Relaxed structures from a DFT study of Ta(NMe2)5 adsorbed on bare InP(110)

They can include metastable forms and reference structures, such as a clean host or a free molecule. Learned potentials proposed many of the starting structures, and made any amorphous part.

A slab (C10H30In30N5P30Ta), relaxed in r2SCAN+rVV10 with the first 24 atoms held:
106
Lattice="12.4857 0 0 0 11.7716 0 0 0 33" pbc="T T F"
P 2.082 1.655 5
P 6.243 1.657 5.001
P 10.404 1.655 5
P 2.081 7.543 5.002
P 6.243 7.545 5.001
P 10.405 7.543 5.002
In 0 0.414 5.651
In 4.163 0.413 5.651
In 8.323 0.413 5.651
In 0 6.3 5.651
In 4.162 6.301 5.651
In 8.323 6.301 5.651
In 2.083 2.927 7.23
In 6.243 2.928 7.231
In 10.403 2.927 7.23
In 2.08 8.813 7.234
In 6.243 8.815 7.232
In 10.406 8.813 7.234
P 0 4.403 7.308
P 4.162 4.407 7.311
P 8.323 4.407 7.311
P 0 10.293 7.313
P 4.161 10.292 7.313
P 8.325 10.292 7.313
In 0.004 0 9.386
In 8.316 0.006 9.392
P 2.092 1.48 9.361
P 6.237 1.506 9.409
P 10.408 1.493 9.377
In 0.002 5.917 9.368
In 4.168 5.913 9.373
In 8.313 5.908 9.381
P 2.087 7.405 9.393
P 6.239 7.417 9.407
P 10.398 7.393 9.381
In 4.173 11.744 9.451
P 0.009 4.428 11.428
P 4.141 4.417 11.435
P 8.336 4.392 11.437
P 0.005 10.249 11.446
In 2.072 2.919 11.477
In 10.43 2.942 11.502
In 6.222 2.967 11.54
In 10.4 8.793 11.542
P 8.319 10.266 11.46
In 2.12 8.817 11.557
In 6.21 8.817 11.59
P 4.158 10.34 11.594
In 0 0.392 13.055
In 8.393 0.399 13.089
In 8.359 6.248 13.119
In 0.009 6.29 13.114
In 4.154 6.279 13.122
In 4.08 0.336 13.48
P 6.276 1.595 13.683
P 1.985 1.723 13.692
P 10.447 1.662 13.721
P 2.083 7.527 13.791
P 6.271 7.455 13.782
P 10.412 7.526 13.785
H 3.457 3.844 14.611
H 5.222 3.966 14.826
H 5.698 10.058 14.841
H 7.407 10.767 14.908
H 4.11 9.439 15.244
H 8.412 3.678 15.273
C 4.266 3.943 15.351
C 4.892 10.139 15.565
H 9.001 11.182 15.618
N 4.364 11.511 15.63
H 2.424 10.676 15.845
C 7.949 10.924 15.844
H 8.679 2.059 15.908
H 4.121 4.901 15.876
H 2.54 0.622 16.242
C 8.343 3.054 16.182
N 4.217 2.829 16.287
H 6.793 5.12 16.333
H 7.981 9.939 16.333
C 3.059 11.442 16.31
H 2.105 2.873 16.358
Ta 5.723 1.465 16.497
H 5.278 9.784 16.528
N 7.327 0.162 16.664
N 6.985 3.038 16.687
H 9.04 3.478 16.917
C 2.97 2.925 17.031
C 6.667 4.381 17.141
H 3.171 11.176 17.367
H 5.648 4.452 17.51
H 9.187 0.592 17.586
H 2.918 3.893 17.551
H 2.893 2.129 17.768
C 8.158 0.319 17.857
H 7.351 4.675 17.948
H 5.441 10.808 18.288
N 5.178 1.12 18.382
H 8.212 11.148 18.419
H 7.766 1.094 18.513
H 4.912 3.135 18.924
C 5.193 11.584 19.009
C 4.997 2.153 19.383
H 4.215 11.35 19.452
H 5.934 11.549 19.819
H 4.091 1.972 19.977
H 5.848 2.173 20.079

A slab (C10H30In30N5P30Ta), relaxed in r2SCAN+rVV10 with the first 24 atoms held:
106
Lattice="12.4857 0 0 0 11.7716 0 0 0 33" pbc="T T F"
P 2.082 1.655 5
P 6.243 1.657 5.001
P 10.404 1.655 5
P 2.081 7.543 5.002
P 6.243 7.545 5.001
P 10.405 7.543 5.002
In 0 0.414 5.651
In 4.163 0.413 5.651
In 8.323 0.413 5.651
In 0 6.3 5.651
In 4.162 6.301 5.651
In 8.323 6.301 5.651
In 2.083 2.927 7.23
In 6.243 2.928 7.231
In 10.403 2.927 7.23
In 2.08 8.813 7.234
In 6.243 8.815 7.232
In 10.406 8.813 7.234
P 0 4.403 7.308
P 4.162 4.407 7.311
P 8.323 4.407 7.311
P 0 10.293 7.313
P 4.161 10.292 7.313
P 8.325 10.292 7.313
P 2.093 1.473 9.359
P 6.24 1.474 9.364
P 10.412 1.479 9.378
In 0.002 5.923 9.368
In 4.165 5.919 9.372
In 8.318 5.922 9.372
P 2.088 7.422 9.411
P 6.236 7.426 9.411
P 10.403 7.41 9.39
In 0.01 11.76 9.398
In 8.324 11.763 9.397
In 4.167 11.732 9.458
P 0 4.401 11.407
P 4.167 4.379 11.408
P 8.331 4.373 11.394
In 2.08 2.92 11.467
In 6.239 2.901 11.491
In 10.414 2.923 11.505
P 0.02 10.277 11.493
P 8.316 10.27 11.486
In 2.144 8.841 11.585
In 6.195 8.833 11.594
In 10.414 8.812 11.558
P 4.168 10.4 11.647
In 8.32 0.423 13.099
In 12.473 0.441 13.098
In 4.184 6.229 13.091
In 8.379 6.225 13.066
In 0.016 6.26 13.086
In 4.136 0.435 13.573
P 6.302 1.735 13.734
P 1.993 1.777 13.711
P 10.395 1.671 13.756
P 6.293 7.411 13.756
P 2.104 7.459 13.775
P 10.424 7.494 13.771
H 4.259 9.412 14.405
H 5.791 10.131 14.908
H 2.224 10.307 14.958
H 3.613 3.608 15.191
C 4.775 9.909 15.235
N 4.074 11.141 15.623
H 5.258 3.346 15.786
C 2.654 10.805 15.838
H 7.908 10.728 15.864
H 8.34 1.403 16.028
H 4.827 9.16 16.033
H 2.074 11.709 16.029
C 4.216 3.434 16.094
H 1.714 2.518 16.413
H 2.528 10.119 16.681
N 3.764 2.222 16.752
H 7.171 2.43 16.848
H 4.104 4.307 16.75
C 7.415 10.867 16.84
N 6.725 0.366 16.907
C 7.676 1.468 16.897
H 6.741 10.024 16.982
C 2.402 2.349 17.25
Ta 4.831 0.687 17.354
H 8.199 10.815 17.607
H 2.083 1.439 17.765
H 8.295 1.442 17.805
H 4.952 9.41 17.902
H 2.313 3.189 17.952
H 3.311 9.157 18.495
N 4.018 11.157 18.62
H 4.329 3.597 18.715
C 4.236 9.726 18.657
N 5.417 1.818 18.949
C 4.993 3.113 19.425
H 6.706 0.269 19.57
H 5.854 3.777 19.593
H 4.637 9.433 19.637
H 2.153 11.202 19.61
C 3.179 11.578 19.727
H 3.139 0.893 19.797
C 6.295 1.212 19.934
H 7.134 1.877 20.183
H 4.463 3.038 20.389
H 3.565 11.188 20.678
H 5.76 1.005 20.873

A slab (C10H30In30N5P30Ta), relaxed in r2SCAN+rVV10 with the first 24 atoms held:
106
Lattice="12.4857 0 0 0 11.7716 0 0 0 33" pbc="T T F"
P 2.082 1.655 5
P 6.243 1.657 5.001
P 10.404 1.655 5
P 2.081 7.543 5.002
P 6.243 7.545 5.001
P 10.405 7.543 5.002
In 0 0.414 5.651
In 4.163 0.413 5.651
In 8.323 0.413 5.651
In 0 6.3 5.651
In 4.162 6.301 5.651
In 8.323 6.301 5.651
In 2.083 2.927 7.23
In 6.243 2.928 7.231
In 10.403 2.927 7.23
In 2.08 8.813 7.234
In 6.243 8.815 7.232
In 10.406 8.813 7.234
P 0 4.403 7.308
P 4.162 4.407 7.311
P 8.323 4.407 7.311
P 0 10.293 7.313
P 4.161 10.292 7.313
P 8.325 10.292 7.313
P 2.091 1.473 9.358
P 6.237 1.475 9.365
P 10.409 1.48 9.378
In -0.001 5.924 9.368
In 4.163 5.919 9.372
In 8.315 5.922 9.372
P 2.086 7.422 9.411
P 6.234 7.426 9.411
P 10.4 7.41 9.391
In 0.007 11.761 9.397
In 8.322 11.763 9.397
In 4.165 11.732 9.458
P 4.163 4.38 11.409
P 8.325 4.373 11.395
P 12.481 4.402 11.407
In 2.076 2.922 11.465
In 6.234 2.9 11.493
In 10.409 2.924 11.506
P 0.015 10.278 11.493
P 8.312 10.272 11.488
In 2.14 8.841 11.584
In 6.192 8.834 11.595
In 10.41 8.813 11.558
P 4.163 10.401 11.647
In 8.314 0.425 13.102
In 12.466 0.442 13.098
In 4.179 6.231 13.092
In 8.374 6.226 13.067
In 0.011 6.26 13.086
In 4.128 0.437 13.572
P 6.295 1.736 13.738
P 1.985 1.779 13.708
P 10.388 1.673 13.757
P 6.288 7.412 13.757
P 2.099 7.46 13.775
P 10.42 7.496 13.772
H 4.258 9.416 14.406
H 5.784 10.141 14.922
H 2.211 10.309 14.948
H 3.588 3.609 15.192
C 4.766 9.915 15.239
N 4.057 11.144 15.622
H 5.233 3.337 15.783
C 2.638 10.805 15.831
H 7.891 10.729 15.904
H 4.814 9.166 16.038
H 2.055 11.706 16.025
H 8.314 1.41 16.055
C 4.192 3.432 16.094
H 1.687 2.522 16.409
H 4.087 4.306 16.75
H 2.51 10.114 16.671
N 3.735 2.223 16.754
H 7.127 2.439 16.848
N 6.693 0.373 16.922
C 7.638 1.48 16.914
C 7.389 10.876 16.874
H 6.716 10.032 17.018
C 2.372 2.355 17.248
Ta 4.797 0.688 17.363
H 8.166 10.834 17.649
H 2.05 1.446 17.765
H 8.243 1.469 17.831
H 2.284 3.196 17.948
H 4.926 9.414 17.903
H 3.286 9.147 18.497
N 3.979 11.153 18.622
H 4.298 3.606 18.717
C 4.207 9.723 18.658
N 5.367 1.816 18.966
C 4.945 3.114 19.438
H 6.637 0.258 19.6
H 5.808 3.77 19.624
H 4.611 9.432 19.638
H 2.099 11.194 19.582
C 3.124 11.565 19.719
H 3.088 0.88 19.799
C 6.229 1.203 19.961
H 7.069 1.862 20.221
H 4.397 3.041 20.392
H 3.494 11.166 20.672
H 5.681 0.998 20.893

A slab (C10H30In30N5P30Ta), relaxed in r2SCAN+rVV10 with the first 24 atoms held:
106
Lattice="12.4857 0 0 0 11.7716 0 0 0 33" pbc="T T F"
P 2.082 1.655 5
P 6.243 1.657 5.001
P 10.404 1.655 5
P 2.081 7.543 5.002
P 6.243 7.545 5.001
P 10.405 7.543 5.002
In 0 0.414 5.651
In 4.163 0.413 5.651
In 8.323 0.413 5.651
In 0 6.3 5.651
In 4.162 6.301 5.651
In 8.323 6.301 5.651
In 2.083 2.927 7.23
In 6.243 2.928 7.231
In 10.403 2.927 7.23
In 2.08 8.813 7.234
In 6.243 8.815 7.232
In 10.406 8.813 7.234
P 0 4.403 7.308
P 4.162 4.407 7.311
P 8.323 4.407 7.311
P 0 10.293 7.313
P 4.161 10.292 7.313
P 8.325 10.292 7.313
In 0.002 0.023 9.383
In 4.17 0.01 9.391
In 8.321 0.011 9.392
P 2.09 1.509 9.387
P 6.245 1.513 9.392
P 10.4 1.508 9.389
In 4.165 5.895 9.394
In 8.32 5.893 9.397
In 12.483 5.89 9.383
P 2.08 7.39 9.385
P 6.242 7.399 9.4
P 10.404 7.39 9.384
P 12.481 4.37 11.443
In 2.09 2.919 11.547
P 4.167 4.403 11.473
P 8.325 4.402 11.476
In 2.081 8.832 11.521
In 10.412 8.829 11.522
P 0.003 10.312 11.46
P 4.166 10.305 11.474
P 8.324 10.298 11.467
In 6.247 2.921 11.556
In 10.39 2.904 11.56
In 6.244 8.821 11.562
In 12.482 0.417 13.138
In 0.012 6.273 13.07
In 4.168 6.289 13.143
In 4.157 0.414 13.155
In 8.315 0.365 13.197
In 8.341 6.277 13.159
P 2.066 7.536 13.727
P 10.446 7.534 13.724
P 10.396 1.645 13.802
P 2.075 1.664 13.79
P 6.24 1.664 13.787
P 6.256 7.53 13.782
H 3.847 9.668 14.772
H 8.088 10.364 14.881
H 5.547 10.115 15.033
H 8.652 5.645 15.493
H 8.774 8.845 15.461
C 4.572 10.04 15.517
H 4.284 5.295 15.814
C 8.451 9.827 15.799
H 4.246 11.054 15.819
H 6.934 5.395 15.919
H 3.644 6.956 15.969
H 9.323 10.394 16.156
C 7.908 5.662 16.327
H 6.766 11.725 16.376
C 3.998 6.095 16.531
H 2.537 8.841 16.621
H 9.966 7.248 16.73
N 4.634 9.165 16.664
N 7.41 9.743 16.773
H 8.246 4.857 16.996
N 7.881 6.937 16.984
H 3.155 5.685 17.107
C 7.045 11.079 17.222
C 3.338 9.124 17.32
N 5.102 6.462 17.376
Ta 6.259 8.146 17.359
C 9.199 7.24 17.518
H 5.692 4.435 17.628
H 3.08 10.112 17.728
H 7.892 11.563 17.728
H 6.202 11.043 17.913
H 9.211 8.216 18.002
H 3.339 8.407 18.141
C 5.475 5.335 18.22
H 9.5 6.486 18.261
H 6.356 5.572 18.818
H 4.652 5.078 18.902
N 6.29 8.472 19.312
H 8.067 9.6 19.313
H 4.528 7.409 19.748
C 7.326 9.215 20.01
C 5.28 8.014 20.251
H 6.894 10.065 20.556
H 7.837 8.577 20.743
H 4.778 8.864 20.733
H 5.735 7.407 21.045
